Relaxed point defects in RaBiLiTe3 (Cmcm)

Each is one defect in a periodic cell, named by the atoms that it adds and removes. Nearby atoms may have rearranged, and its site needn't be the most stable one. Unless it was free, the lattice is the bulk crystal's, which may come from another functional.

One Ra vacancy (Bi10Li10Ra9Te30), relaxed in r2SCAN+rVV10:
59
Lattice="0 0 11.6069 -11.6161 -7.537 0 0 -15.0739 11.6069" pbc="T T T"
Te -2.462 -2.102 0.593
Li -9.478 -8.121 2.942
Te -7.062 -6.555 2.911
Ra -4.609 -3.804 3.063
Te -9.308 -9.584 5.241
Te -4.672 -9.616 5.247
Te -2.301 -2.071 5.26
Bi -7.067 -7.605 5.87
Bi -2.328 -7.505 5.856
Te -0.002 -5.479 6.489
Te -4.62 -5.436 6.473
Li -11.559 -14.665 8.649
Ra -9.25 -11.277 8.551
Ra -4.597 -11.247 8.649
Ra -11.594 -18.763 8.722
Li -9.32 -7.058 8.729
Li -4.612 -7.03 8.742
Ra -2.293 -3.73 8.68
Te -0.005 -1.049 8.693
Te -9.254 -16.06 8.817
Li -6.924 -14.545 8.753
Te -6.954 -8.578 8.753
Te -2.288 -8.511 8.816
Te -2.307 -12.965 11.023
Te -6.903 -12.84 11.051
Te -4.7 -5.337 11.102
Te -11.274 -12.396 11.331
Bi -6.879 -7.223 11.548
Bi -0.225 -0.159 11.587
Bi -4.609 -15.043 11.681
Bi -9.072 -14.84 11.804
Bi -2.393 -7.735 11.903
Te -9.774 -10.151 12.064
Te -4.6 -9.637 12.243
Te -11.602 -17.056 12.272
Te -6.962 -17.081 12.286
Li -2.28 -15.624 14.549
Te -4.629 -13.978 14.549
Te -0.013 -13.992 14.493
Ra -9.287 -18.828 14.59
Li -11.578 -15.451 14.625
Li -6.999 -15.463 14.637
Te -9.348 -13.895 14.623
Ra -7.049 -11.314 14.612
Ra -2.304 -11.295 14.603
Li -4.635 -7.947 14.62
Te -2.254 -6.395 14.595
Te -11.593 -17.151 16.88
Te -6.938 -17.163 16.875
Bi -0.034 -15.032 17.366
Bi -9.247 -15.072 17.511
Bi -4.547 -15.142 17.453
Te -9.303 -20.505 18.042
Te -6.937 -12.982 18.036
Te -2.304 -12.956 18.029
Ra -6.989 -18.776 20.302
Li -2.322 -14.576 20.311
Te -4.635 -16.126 20.355
Te -9.3 -20.552 22.662
